Relaxed point defects in Na8SiMg9Al6P16 (Cm)

Each is one defect in a periodic cell, named by the atoms that it adds and removes. Nearby atoms may have rearranged, and its site needn't be the most stable one. Unless it was free, the lattice is the bulk crystal's, which may come from another functional.

P in place of one Mg atom (Al12Mg17Na16P33Si2, charge +1), relaxed in r2SCAN:
80
Lattice="-7.1277 -8.2108 7.0897 7.1277 -8.2108 -7.0897 7.1491 -8.2108 7.136" pbc="T T T"
Na 7.121 -8.215 -5.385
P 5.174 -10.307 -4.2
P 5.174 -6.119 -4.2
Mg 4.546 -12.391 -2.918
Mg 4.611 -8.213 -2.941
P 9.088 -12.52 -2.823
Na 7.112 -10.385 -1.732
Mg 2.614 -8.213 -0.6
Al 9.836 -12.416 -0.544
Al 2.653 -12.289 -0.528
P 5.114 -12.204 -0.481
P 5.236 -8.213 -0.484
Al 2.653 -4.138 -0.528
P 9.05 -10.428 0.445
P 1.865 -14.252 0.549
P 1.865 -2.175 0.548
Mg 4.475 -14.427 0.556
Al 4.528 -10.211 0.629
Al 4.528 -6.215 0.628
Al 11.683 -14.44 0.673
P 9.199 -14.34 0.744
P 2.041 -10.315 0.705
P 2.041 -6.112 0.705
Na 7.208 -16.425 1.827
Na 7.12 -12.393 1.775
Na 0.003 -12.288 1.791
Na 0 -4.141 1.788
Na 0.049 -8.213 1.913
P 5.205 -10.303 2.882
P 5.204 -6.123 2.882
Mg 2.56 -18.621 2.973
P 5.187 -18.279 3.024
P 5.187 -14.569 3.024
Mg 2.561 -14.228 2.974
Al 2.747 -10.248 3.015
P -1.987 -10.061 3.011
P -1.986 -6.364 3.01
Al 2.747 -6.178 3.015
Al 9.865 -18.466 3.063
Al 9.865 -14.381 3.063
Si 4.451 -16.424 4.023
P 2.024 -8.213 4.035
P 9.119 -16.424 4.075
Si -2.775 -8.212 4.072
Mg 4.591 -20.489 4.185
P 2.136 -16.425 4.239
Mg 4.591 -12.359 4.185
Mg -2.582 -12.246 4.171
Mg 4.655 -8.213 4.157
P 9.078 -20.36 4.293
P 9.077 -12.487 4.293
P 1.96 -12.117 4.267
Na 7.133 -18.447 5.295
Na 7.133 -14.401 5.295
Na -0.02 -10.178 5.268
Na -0.02 -6.246 5.269
Na 7.182 -22.525 5.378
Na -0.014 -14.252 5.358
Na 7.182 -10.323 5.379
P 4.969 -16.424 6.247
P -1.989 -8.213 6.215
P 2.6 -16.424 6.503
Al 2.708 -12.221 6.546
Mg -4.636 -8.213 6.471
Mg 2.641 -8.213 6.505
P 5.166 -20.676 6.618
P -2.014 -12.432 6.608
P 5.166 -12.172 6.618
P 5.257 -8.213 6.63
P 1.921 -14.208 7.536
Mg -2.653 -10.209 7.645
Mg 4.512 -18.507 7.7
Mg 4.51 -14.34 7.701
P 2.072 -10.297 7.833
Al 4.555 -10.196 7.762
Na 0.08 -16.424 8.782
Na -0.008 -12.242 8.865
Mg 2.542 -18.59 10.018
Mg 2.542 -14.258 10.019
P 2.044 -16.424 11.155

Na in place of one P atom (Al12Mg18Na17P31Si2, charge +4), relaxed in r2SCAN:
80
Lattice="-7.1277 -8.2108 7.0897 7.1277 -8.2108 -7.0897 7.1491 -8.2108 7.136" pbc="T T T"
Na 6.983 -8.109 -5.506
P 5.166 -10.257 -4.152
P 5.144 -6.074 -4.145
Mg 4.508 -12.364 -2.896
Mg 4.569 -8.169 -2.917
P 9.131 -12.472 -2.847
Na 6.92 -10.493 -1.593
Al 2.516 -4.069 -0.685
Mg 2.57 -8.195 -0.586
Al 9.856 -12.369 -0.528
Al 2.613 -12.266 -0.505
P 5.211 -8.209 -0.47
P 5.054 -12.192 -0.439
Mg 4.485 -14.429 0.519
P 1.848 -14.273 0.568
Al 4.485 -6.255 0.605
Al 11.65 -14.413 0.721
P 9.177 -14.276 0.738
P 2.005 -10.297 0.736
Al 4.477 -10.191 0.662
P 2.011 -6.039 0.735
Na 7.115 -12.279 1.742
Na 7.277 -16.374 1.762
Na -0.05 -12.232 1.855
Na 0.007 -8.2 1.921
Na -0.069 -4.048 1.864
Mg 3.307 -3.895 1.939
Mg 2.638 -13.937 2.845
P 5.178 -10.244 2.906
P 5.067 -6.012 2.879
P 5.192 -18.276 3.039
Al 2.729 -10.243 3.03
P -2.024 -10.024 3.024
P -1.994 -6.318 3.019
Al 9.838 -18.437 3.105
P 5.134 -14.543 3.057
Al 9.828 -14.352 3.066
Al 2.622 -6.275 3.125
Na 2.29 -17.985 3.383
Si 5.005 -16.422 4.139
P 9.073 -16.38 4.089
P 1.949 -8.264 4.091
Si -2.796 -8.163 4.05
P 8.987 -12.428 4.206
Mg -2.649 -12.181 4.172
Mg 4.599 -8.171 4.187
P 9.043 -20.349 4.316
Mg 4.652 -12.268 4.273
P 1.957 -12.103 4.329
Mg 4.681 -20.438 4.385
Na -0.034 -10.138 5.254
Na -0.023 -6.179 5.271
Na 7.182 -22.523 5.41
Na 7.235 -18.454 5.432
Na 7.179 -14.318 5.409
Na 7.159 -10.225 5.399
Na -0.136 -14.053 5.471
P -1.949 -8.131 6.17
P 5.209 -16.389 6.307
Mg -4.623 -8.2 6.456
Mg 2.605 -8.188 6.543
Al 2.731 -12.203 6.603
P 5.204 -8.167 6.642
P 5.202 -20.653 6.731
Mg 2.653 -16.354 6.728
P -2.152 -12.373 6.694
P 5.19 -12.113 6.675
P 1.897 -18.564 7.47
P 1.892 -14.19 7.559
Mg -2.588 -10.018 7.585
Mg 4.543 -18.471 7.712
Mg 4.558 -14.281 7.724
P -5.198 -10.374 7.698
Al 4.538 -10.15 7.808
P 2.063 -10.289 7.868
Na -0.002 -16.365 8.849
Na 0.047 -12.261 8.888
Mg 2.504 -18.513 9.976
Mg 2.533 -14.227 10.035
P 2.018 -16.386 11.166

Na in place of one P atom (Al12Mg18Na17P31Si2, charge -2), relaxed in r2SCAN:
80
Lattice="-7.1277 -8.2108 7.0897 7.1277 -8.2108 -7.0897 7.1491 -8.2108 7.136" pbc="T T T"
P 5.134 -10.281 -4.192
P 5.134 -6.144 -4.192
Mg 4.404 -8.212 -2.964
Mg 4.522 -12.394 -2.915
P 9.124 -12.393 -2.856
Na 7.146 -10.792 -1.542
Al 9.869 -12.342 -0.558
Mg 2.518 -8.212 -0.59
Al 2.611 -12.307 -0.525
P 5.068 -12.242 -0.455
P 5.175 -8.212 -0.532
Al 2.61 -4.117 -0.527
P 1.869 -14.239 0.566
Al 4.492 -10.201 0.622
Al 4.492 -6.223 0.621
P 1.87 -2.187 0.566
Mg 4.447 -14.459 0.667
Al 11.67 -14.414 0.656
P 9.197 -14.303 0.692
P 2.053 -10.307 0.715
P 2.052 -6.116 0.715
Na 0.044 -16.429 1.405
Na 7.147 -16.423 1.797
Na 0.079 -12.366 1.836
Na 7.129 -12.379 1.819
Na 0.045 -8.213 1.81
Na 0.077 -4.059 1.834
P 5.191 -10.303 2.875
P 5.191 -6.12 2.874
Al 9.815 -18.5 3.025
Mg 2.595 -17.992 3.019
Mg 2.596 -14.858 3.019
Al 9.815 -14.346 3.025
Al 2.734 -10.285 3.029
P -1.95 -10.07 3.039
P -1.949 -6.354 3.039
Al 2.734 -6.137 3.027
P 5.316 -18.295 3.063
P 5.313 -14.553 3.063
P 9.048 -16.423 4.025
P 1.999 -8.21 4.034
Mg 4.578 -20.42 4.134
Mg 4.577 -12.426 4.133
Si -2.716 -8.212 4.117
Mg 4.628 -8.211 4.12
Si 4.638 -16.425 4.221
Mg -2.607 -12.241 4.174
P 1.995 -12.239 4.234
P 9.083 -20.391 4.267
Na 0.094 -16.415 4.338
P 9.082 -12.454 4.266
Na 7.168 -18.49 5.331
Na 7.167 -14.357 5.327
Na -0.017 -10.174 5.269
Na -0.017 -6.248 5.27
Na 7.218 -22.507 5.381
Na 7.217 -10.339 5.38
Na 0.02 -13.835 5.551
Mg 2.717 -16.422 6.136
P -1.97 -8.212 6.277
P 5.517 -16.423 6.393
Al 2.742 -12.291 6.531
Mg -4.588 -8.213 6.549
Mg 2.616 -8.212 6.487
P 5.18 -20.667 6.607
P -2.061 -12.393 6.635
P 5.18 -12.178 6.607
P 5.206 -8.212 6.605
P 2.004 -18.554 7.527
P 2.005 -14.29 7.528
Mg 4.604 -18.403 7.687
Mg 4.605 -14.442 7.686
Al 4.542 -10.221 7.745
P 2.069 -10.331 7.782
Mg -2.68 -10.176 7.757
Na 0.135 -16.422 8.68
Na 0.003 -12.256 8.911
Mg 2.596 -18.57 9.99
Mg 2.597 -14.274 9.99
P 2.097 -16.423 11.19

Na in place of one P atom (Al12Mg18Na17P31Si2, charge +3, atomic moments summing to 0.3 μB), relaxed in r2SCAN:
80
Lattice="-7.1277 -8.2108 7.0897 7.1277 -8.2108 -7.0897 7.1491 -8.2108 7.136" pbc="T T T"
Na 6.994 -8.104 -5.486
P 5.168 -10.264 -4.158
P 5.148 -6.074 -4.146
Mg 4.508 -12.368 -2.893
Mg 4.58 -8.173 -2.917
P 9.118 -12.472 -2.834
Na 6.947 -10.48 -1.595
Al 2.528 -4.065 -0.683
Mg 2.575 -8.185 -0.58
Al 2.618 -12.273 -0.484
Al 9.847 -12.339 -0.511
P 5.211 -8.197 -0.464
P 5.062 -12.183 -0.441
Mg 4.484 -14.403 0.571
P 1.866 -14.269 0.627
Al 4.495 -6.238 0.622
Al 11.65 -14.398 0.717
P 9.178 -14.271 0.739
P 2.016 -10.291 0.737
Al 4.485 -10.184 0.665
P 2.024 -6.03 0.743
Na 7.127 -12.271 1.738
Na 7.246 -16.395 1.822
Na -0.082 -4.062 1.839
Na -0.002 -12.257 1.868
Na 0.012 -8.195 1.913
Mg 3.299 -3.845 1.968
P 5.186 -10.247 2.908
P 5.076 -6.008 2.897
P 5.172 -18.274 3.037
Mg 2.654 -14.193 2.998
Al 2.735 -10.267 3.034
P -2.019 -10.012 3.029
P -1.998 -6.317 3.016
Al 9.843 -18.444 3.106
P 5.222 -14.529 3.051
Al 9.834 -14.352 3.063
Al 2.634 -6.264 3.135
Na 2.228 -17.942 3.37
Si 4.764 -16.39 4.142
P 9.097 -16.383 4.089
P 1.96 -8.271 4.092
Si -2.796 -8.156 4.065
P 9.003 -12.428 4.203
Mg 4.633 -12.298 4.24
Mg -2.639 -12.177 4.168
Mg 4.61 -8.175 4.186
P 9.046 -20.351 4.327
P 1.966 -12.15 4.306
Mg 4.675 -20.413 4.392
Na -0.027 -10.149 5.263
Na -0.03 -6.176 5.276
Na 7.186 -22.51 5.446
Na 7.21 -18.405 5.385
Na 7.16 -14.344 5.367
Na 7.153 -10.248 5.396
Na -0.12 -14.086 5.461
P -1.957 -8.112 6.186
P 5.258 -16.38 6.3
Mg 2.653 -16.335 6.448
Mg -4.627 -8.175 6.472
Al 2.713 -12.224 6.591
Mg 2.602 -8.188 6.551
P 5.204 -8.166 6.648
P 5.193 -20.625 6.747
P -2.143 -12.366 6.691
P 5.171 -12.131 6.662
P 1.91 -18.518 7.463
P 1.899 -14.22 7.544
Mg -2.592 -10.008 7.6
Mg 4.529 -18.406 7.705
Mg 4.534 -14.327 7.708
P -5.214 -10.373 7.676
Al 4.537 -10.166 7.797
P 2.063 -10.297 7.869
Na 0.055 -16.369 8.805
Na 0.04 -12.252 8.888
Mg 2.512 -18.501 9.969
Mg 2.528 -14.23 10.021
P 2.016 -16.381 11.179

Na in place of one P atom (Al12Mg18Na17P31Si2, charge -1, atomic moments summing to 0.2 μB), relaxed in r2SCAN:
80
Lattice="-7.1277 -8.2108 7.0897 7.1277 -8.2108 -7.0897 7.1491 -8.2108 7.136" pbc="T T T"
P 5.132 -10.277 -4.189
P 5.132 -6.146 -4.189
Mg 4.392 -8.212 -2.959
Mg 4.523 -12.389 -2.914
P 9.125 -12.4 -2.851
Na 7.147 -10.79 -1.543
Al 9.873 -12.341 -0.554
Mg 2.495 -8.212 -0.595
Al 2.628 -12.32 -0.528
P 5.077 -12.236 -0.458
P 5.164 -8.212 -0.529
Al 2.627 -4.104 -0.528
P 1.887 -14.259 0.564
Al 4.495 -10.211 0.622
Al 4.494 -6.213 0.622
Mg 4.466 -14.449 0.656
Al 11.669 -14.416 0.658
P 9.195 -14.3 0.695
P 2.046 -10.33 0.709
P 2.046 -6.095 0.709
Na 0.05 -16.424 1.399
Na 7.148 -16.423 1.796
Na 0.074 -12.381 1.837
Na 7.13 -12.375 1.813
Na 0.039 -8.213 1.818
Na 0.074 -4.044 1.836
P 5.194 -10.302 2.874
P 5.194 -6.121 2.874
Al 9.81 -18.489 3.027
Al 9.809 -14.356 3.027
Al 2.738 -10.294 3.022
P -1.952 -10.069 3.045
P -1.951 -6.356 3.045
Al 2.738 -6.129 3.022
P 5.285 -18.278 3.066
Mg 2.59 -18.078 3.06
Mg 2.59 -14.768 3.059
P 5.284 -14.569 3.066
P 9.035 -16.423 4.025
P 2.008 -8.211 4.016
Mg 4.586 -20.426 4.142
Mg 4.586 -12.42 4.141
Si -2.73 -8.212 4.106
Mg 4.633 -8.212 4.126
Mg -2.605 -12.245 4.175
P 1.997 -12.235 4.238
P 9.078 -20.386 4.271
Na 0.077 -16.418 4.32
Si 4.64 -16.423 4.261
P 9.077 -12.459 4.27
Na 7.157 -18.486 5.322
Na 7.157 -14.36 5.321
Na -0.001 -10.179 5.259
Na -0.002 -6.243 5.26
Na 7.208 -22.516 5.38
Na 7.208 -10.329 5.379
Na 0.02 -13.84 5.548
Mg 2.736 -16.422 6.155
P -1.957 -8.212 6.261
P 5.525 -16.423 6.413
Al 2.746 -12.294 6.536
Mg -4.584 -8.212 6.5
Mg 2.615 -8.212 6.486
P 5.185 -20.666 6.614
P -2.052 -12.398 6.632
P 5.186 -12.18 6.614
P 5.206 -8.212 6.608
P 2.005 -18.546 7.517
P 2.005 -14.298 7.517
Mg 4.61 -18.407 7.69
Mg 4.61 -14.438 7.691
P -5.241 -10.376 7.654
Mg -2.662 -10.186 7.746
Al 4.542 -10.219 7.748
P 2.068 -10.335 7.785
Na 0.131 -16.423 8.678
Na 0.002 -12.26 8.904
Mg 2.587 -18.567 9.985
Mg 2.587 -14.278 9.985
P 2.083 -16.423 11.171

Mg in place of one P atom (Al12Mg19Na16P31Si2, charge +3), loosely relaxed in r2SCAN:
80
Lattice="-7.1277 -8.2108 7.0897 7.1277 -8.2108 -7.0897 7.1491 -8.2108 7.136" pbc="T T T"
P 5.152 -10.308 -4.17
P 5.153 -6.117 -4.17
Mg 4.559 -12.405 -2.895
Mg 4.697 -8.213 -2.906
P 9.07 -12.503 -2.808
Na 7.095 -10.41 -1.71
Al 9.774 -12.379 -0.522
Al 2.699 -12.296 -0.501
Mg 2.624 -8.212 -0.544
Al 2.701 -4.129 -0.501
P 5.14 -12.226 -0.448
P 5.232 -8.213 -0.447
P 1.868 -14.228 0.55
P 8.993 -10.41 0.537
Mg 4.455 -14.43 0.62
P 1.87 -2.197 0.551
Al 11.691 -14.435 0.704
P 9.207 -14.332 0.745
P 2.047 -10.323 0.731
Al 4.543 -10.224 0.654
Al 4.544 -6.202 0.654
P 2.048 -6.102 0.731
Na 7.223 -16.417 0.933
Na 0.011 -16.426 1.708
Na -0.013 -12.275 1.834
Na 7.127 -12.339 1.806
Na 7.121 -8.214 1.833
Na -0.014 -4.149 1.833
Na 0.107 -8.212 2.026
P 5.195 -10.317 2.914
P 5.196 -6.108 2.914
Mg 2.438 -18.591 2.974
Mg 2.438 -14.257 2.973
Al 2.743 -10.252 3.044
P -1.988 -10.039 3.006
P -1.989 -6.385 3.006
Al 2.744 -6.173 3.044
Al 9.862 -18.508 3.066
Al 9.863 -14.337 3.067
P 5.116 -18.211 3.196
P 5.117 -14.637 3.195
Mg 6.722 -16.425 3.786
P 1.807 -16.424 4.074
P 9.13 -16.422 4.09
Si -2.798 -8.212 4.083
P 2.037 -8.212 4.072
Mg 4.552 -20.494 4.22
Mg 4.552 -12.354 4.219
Mg -2.567 -12.23 4.195
Mg 4.666 -8.212 4.169
P 9.095 -20.373 4.32
Si 4.076 -16.423 4.337
P 9.097 -12.473 4.321
P 1.943 -12.133 4.281
Na -0.03 -10.207 5.219
Na -0.031 -6.219 5.216
Na 7.178 -22.552 5.409
Na -0.034 -14.228 5.378
Na 7.179 -10.295 5.409
Na 7.185 -18.93 5.69
Na 7.185 -13.916 5.689
P -2.013 -8.211 6.23
Mg 2.255 -16.423 6.505
Mg -4.652 -8.213 6.513
Mg 2.732 -8.212 6.493
P -1.986 -12.41 6.642
Al 2.645 -12.257 6.567
P 5.119 -20.637 6.66
P 5.118 -12.208 6.659
P 5.289 -8.213 6.654
P 1.864 -14.226 7.627
Mg -2.671 -10.205 7.709
Mg 4.38 -18.505 7.769
Mg 4.378 -14.34 7.769
P 2.078 -10.303 7.834
Al 4.562 -10.2 7.793
Na -0.002 -12.295 8.896
Mg 2.513 -18.582 10.08
Mg 2.511 -14.264 10.08
P 2.033 -16.423 11.204

Mg in place of one P atom (Al12Mg19Na16P31Si2, charge +5), loosely relaxed in r2SCAN:
80
Lattice="-7.1277 -8.2108 7.0897 7.1277 -8.2108 -7.0897 7.1491 -8.2108 7.136" pbc="T T T"
Na 7.109 -8.211 -5.393
P 5.191 -10.318 -4.159
P 5.19 -6.103 -4.158
Mg 4.557 -12.396 -2.869
Mg 4.738 -8.211 -2.897
P 9.064 -12.54 -2.78
Na 7.063 -10.489 -1.673
Al 9.789 -12.403 -0.513
Al 2.704 -12.265 -0.489
Mg 2.66 -8.212 -0.53
Al 2.702 -4.157 -0.489
P 5.147 -12.216 -0.426
P 5.289 -8.211 -0.434
P 1.859 -14.208 0.549
P 9.045 -10.404 0.539
P 1.858 -2.213 0.549
Mg 4.428 -14.405 0.554
Al 11.721 -14.449 0.717
Al 4.564 -10.211 0.675
Al 4.563 -6.211 0.674
P 2.064 -6.119 0.749
Na 7.258 -16.415 0.82
P 9.232 -14.339 0.763
P 2.065 -10.303 0.75
Na 7.159 -12.335 1.803
Na -0.023 -12.231 1.848
Na -0.023 -4.191 1.846
Na 7.106 -8.211 1.895
Na 0.112 -8.21 2.066
P 5.211 -10.32 2.932
P 5.21 -6.103 2.931
Mg 2.322 -18.716 2.955
Mg 2.322 -14.129 2.956
Al 9.896 -18.506 3.078
Al 9.894 -14.338 3.078
Al 2.757 -10.223 3.054
P -1.978 -10.033 3.086
P -1.978 -6.388 3.087
Al 2.756 -6.199 3.053
P 5.171 -18.223 3.168
P 5.177 -14.625 3.17
Si 4.016 -16.422 3.599
Mg 6.839 -16.429 3.68
P 1.913 -16.423 4.019
P 9.191 -16.423 4.112
Si -2.835 -8.21 4.118
P 2.044 -8.211 4.099
Mg 4.524 -20.53 4.238
Mg 4.525 -12.316 4.237
Mg -2.572 -12.236 4.22
Mg 4.682 -8.211 4.19
P 9.094 -20.352 4.334
P 9.093 -12.491 4.334
P 1.937 -12.093 4.309
Na -0.027 -10.193 5.246
Na -0.027 -6.228 5.245
Na 7.166 -22.545 5.41
Na -0.065 -14.143 5.418
Na 7.165 -10.298 5.41
Na 7.242 -18.926 5.768
Na 7.237 -13.92 5.763
P -2.044 -8.21 6.26
Mg 2.144 -16.421 6.535
Mg -4.69 -8.211 6.54
Mg 2.773 -8.211 6.505
Al 2.661 -12.229 6.577
P 5.144 -20.653 6.653
P -1.982 -12.417 6.662
P 5.144 -12.189 6.653
P 5.32 -8.211 6.663
P 1.917 -14.228 7.629
Mg -2.7 -10.228 7.641
Al 4.593 -10.183 7.806
Mg 4.382 -18.7 7.95
Mg 4.382 -14.142 7.95
P 2.103 -10.293 7.852
Na 0.03 -12.297 8.892
Mg 2.473 -18.575 10.139
Mg 2.473 -14.267 10.139
P 2.004 -16.421 11.236

Mg in place of one P atom (Al12Mg19Na16P31Si2, charge -3), loosely relaxed in r2SCAN:
80
Lattice="-7.1277 -8.2108 7.0897 7.1277 -8.2108 -7.0897 7.1491 -8.2108 7.136" pbc="T T T"
P 5.175 -10.287 -4.217
P 5.175 -6.135 -4.216
Mg 4.568 -12.348 -2.907
Mg 4.554 -8.211 -2.904
P 9.08 -12.481 -2.806
Na 7.205 -10.21 -1.714
Mg 2.142 -8.211 -0.601
Al 2.693 -12.258 -0.532
Al 9.803 -12.347 -0.493
P 5.146 -12.136 -0.503
P 5.148 -8.211 -0.46
Al 2.693 -4.164 -0.532
Mg 4.493 -14.365 0.526
P 1.868 -14.218 0.488
P 8.974 -10.425 0.549
P 1.868 -2.204 0.488
Al 11.667 -14.45 0.655
P 9.183 -14.333 0.721
Al 4.512 -10.186 0.663
Al 4.512 -6.236 0.663
P 2.091 -10.352 0.773
P 2.091 -6.07 0.773
Na -0.009 -12.237 1.742
Na -0.009 -4.185 1.742
Na 0.043 -16.422 1.804
Na 7.087 -12.37 1.767
Na 7.106 -16.422 1.872
Na -0.016 -8.211 1.973
Mg 2.574 -18.542 2.923
P 5.162 -18.325 2.931
P 5.163 -14.519 2.931
Mg 2.574 -14.302 2.923
P 5.22 -10.298 2.928
P 5.22 -6.124 2.928
Al 9.876 -18.451 3.022
Al 9.876 -14.393 3.023
Al 2.771 -10.281 3.059
P -1.99 -10.091 3.119
P -1.99 -6.331 3.12
Al 2.77 -6.14 3.059
P 9.132 -16.422 3.98
P 2.034 -8.211 4.048
P 1.998 -16.422 4.077
Si -2.763 -8.211 4.124
Mg 4.561 -20.434 4.187
Si 4.513 -16.422 4.189
Mg 4.561 -12.41 4.187
Mg -2.56 -12.285 4.182
Mg 4.668 -8.211 4.178
P 9.112 -20.341 4.288
P 9.112 -12.502 4.288
P 1.953 -12.152 4.283
Na 7.087 -18.655 5.168
Na 7.087 -14.188 5.168
Na -0.022 -10.234 5.316
Na -0.022 -6.188 5.316
Na 7.17 -22.516 5.379
Na 0.077 -14.423 5.375
Na 7.17 -10.328 5.378
P -1.975 -8.211 6.256
Mg 5.808 -16.422 6.394
Mg 2.812 -16.422 6.492
Mg -4.618 -8.211 6.493
Mg 2.636 -8.211 6.511
P 5.114 -20.715 6.632
P -1.982 -12.497 6.587
Al 2.675 -12.285 6.596
P 5.114 -12.129 6.632
P 5.276 -8.211 6.651
P 1.847 -14.207 7.639
Mg -2.634 -10.268 7.616
Mg 4.558 -18.446 7.726
Mg 4.558 -14.397 7.726
Al 4.539 -10.182 7.745
P 2.055 -10.3 7.811
Na 0.111 -16.422 8.734
Na -0.04 -12.262 8.857
Mg 2.562 -18.596 10.037
Mg 2.562 -14.248 10.037
P 2.048 -16.422 11.182

Mg in place of one P atom (Al12Mg19Na16P31Si2, charge +2, atomic moments summing to 0.3 μB), relaxed in r2SCAN:
80
Lattice="-7.1277 -8.2108 7.0897 7.1277 -8.2108 -7.0897 7.1491 -8.2108 7.136" pbc="T T T"
Na 7.111 -8.211 -5.445
P 5.132 -10.301 -4.18
P 5.132 -6.121 -4.18
Mg 4.588 -12.406 -2.903
Mg 4.648 -8.211 -2.915
P 9.064 -12.504 -2.803
Na 7.093 -10.377 -1.712
Mg 2.576 -8.211 -0.579
Al 9.791 -12.353 -0.516
Al 2.744 -12.307 -0.511
P 5.175 -12.217 -0.45
P 5.214 -8.211 -0.456
Al 2.744 -4.115 -0.511
P 1.903 -14.23 0.533
P 1.903 -2.192 0.533
Mg 4.512 -14.427 0.642
Al 11.652 -14.429 0.697
P 9.177 -14.307 0.741
P 2.08 -10.339 0.726
Al 4.551 -10.218 0.654
Al 4.551 -6.204 0.655
P 2.079 -6.083 0.726
Na 7.188 -16.422 1.482
Na -0.018 -12.28 1.841
Na 7.16 -12.297 1.81
Na -0.018 -4.142 1.841
Na 0.101 -8.211 1.908
P 5.2 -10.314 2.92
P 5.2 -6.107 2.92
Mg 2.432 -18.602 2.961
Mg 2.432 -14.242 2.961
Al 2.744 -10.258 3.043
P -1.95 -10.043 3.005
P -1.95 -6.379 3.005
Al 2.744 -6.164 3.043
Al 9.84 -18.504 3.066
Al 9.84 -14.34 3.066
P 5.111 -18.183 3.204
P 5.111 -14.661 3.204
P 1.668 -16.422 3.979
P 2.019 -8.211 4.045
P 9.06 -16.422 4.052
Si -2.733 -8.211 4.103
Mg 4.552 -20.469 4.214
Si 3.934 -16.422 4.196
Mg 4.552 -12.375 4.214
Mg -2.54 -12.227 4.187
Mg 4.637 -8.211 4.171
P 9.126 -20.398 4.309
P 9.126 -12.445 4.309
P 1.936 -12.129 4.287
Mg 6.528 -16.422 4.517
Na -0.012 -10.178 5.271
Na -0.012 -6.244 5.271
Na 7.193 -22.584 5.392
Na -0.034 -14.256 5.378
Na 7.193 -10.26 5.392
Na 7.243 -19.051 5.766
Na 7.244 -13.793 5.767
P -1.946 -8.211 6.263
Mg 2.304 -16.422 6.394
Mg -4.581 -8.211 6.511
Mg 2.636 -8.211 6.505
P -1.952 -12.415 6.64
Al 2.663 -12.28 6.573
P 5.229 -8.211 6.649
P 5.119 -20.641 6.661
P 5.119 -12.203 6.661
P 1.925 -18.575 7.601
P 1.925 -14.268 7.601
Mg 4.487 -18.39 7.695
Mg 4.487 -14.453 7.695
Mg -2.615 -10.206 7.732
P 2.05 -10.325 7.831
Al 4.525 -10.204 7.787
Na 0.034 -16.422 8.897
Na 0.032 -12.336 8.9
Mg 2.584 -18.562 10.047
Mg 2.584 -14.281 10.047
P 2.085 -16.422 11.206

Mg in place of one P atom (Al12Mg19Na16P31Si2, charge +4, atomic moments summing to 0.3 μB), loosely relaxed in r2SCAN:
80
Lattice="-7.1277 -8.2108 7.0897 7.1277 -8.2108 -7.0897 7.1491 -8.2108 7.136" pbc="T T T"
Na 7.114 -8.212 -5.394
P 5.167 -10.308 -4.161
P 5.167 -6.114 -4.161
Mg 4.561 -12.395 -2.877
Mg 4.71 -8.211 -2.896
P 9.073 -12.518 -2.791
Na 7.086 -10.436 -1.682
Al 9.789 -12.387 -0.515
Al 2.705 -12.28 -0.492
Mg 2.638 -8.211 -0.532
Al 2.705 -4.142 -0.492
P 5.148 -12.217 -0.435
P 5.252 -8.211 -0.437
P 1.865 -14.218 0.547
P 9.037 -10.394 0.534
P 1.866 -2.203 0.547
Mg 4.445 -14.418 0.581
Al 11.703 -14.444 0.714
P 2.057 -10.315 0.746
Al 4.553 -10.216 0.669
Al 4.553 -6.206 0.669
P 2.056 -6.107 0.746
P 9.218 -14.331 0.755
Na 7.232 -16.419 0.919
Na 7.146 -12.335 1.804
Na 7.136 -8.211 1.836
Na -0.019 -12.26 1.852
Na -0.019 -4.162 1.851
Na 0.118 -8.211 2.058
P 5.21 -10.319 2.926
P 5.21 -6.104 2.926
Mg 2.391 -18.656 2.958
Mg 2.391 -14.188 2.959
Al 9.873 -18.506 3.075
Al 9.874 -14.337 3.075
Al 2.756 -10.239 3.055
P -1.972 -10.039 3.06
P -1.972 -6.382 3.06
Al 2.756 -6.183 3.054
P 5.131 -18.218 3.168
P 5.131 -14.626 3.168
Mg 6.755 -16.423 3.776
P 1.827 -16.422 4.037
Si 4.028 -16.422 3.987
P 9.146 -16.421 4.103
Si -2.811 -8.211 4.105
P 2.048 -8.211 4.088
Mg 4.547 -20.506 4.232
Mg 4.547 -12.338 4.232
Mg -2.566 -12.238 4.212
Mg 4.681 -8.211 4.181
P 9.097 -20.365 4.328
P 9.097 -12.478 4.329
P 1.945 -12.115 4.298
Na -0.015 -10.198 5.246
Na -0.015 -6.223 5.245
Na 7.171 -22.548 5.408
Na -0.042 -14.197 5.408
Na 7.17 -10.296 5.408
Na 7.221 -18.935 5.741
Na 7.221 -13.91 5.739
P -2.02 -8.211 6.246
Mg 2.278 -16.421 6.492
Mg -4.667 -8.211 6.528
Mg 2.747 -8.211 6.503
Al 2.661 -12.245 6.574
P 5.139 -20.65 6.661
P -1.98 -12.416 6.655
P 5.138 -12.194 6.661
P 5.301 -8.211 6.661
P 1.909 -14.238 7.624
Mg -2.683 -10.215 7.67
P 2.09 -10.302 7.845
Al 4.575 -10.189 7.804
Mg 4.396 -18.613 7.876
Mg 4.396 -14.23 7.877
Na 0.018 -12.297 8.893
Mg 2.501 -18.577 10.111
Mg 2.5 -14.267 10.112
P 2.025 -16.422 11.222
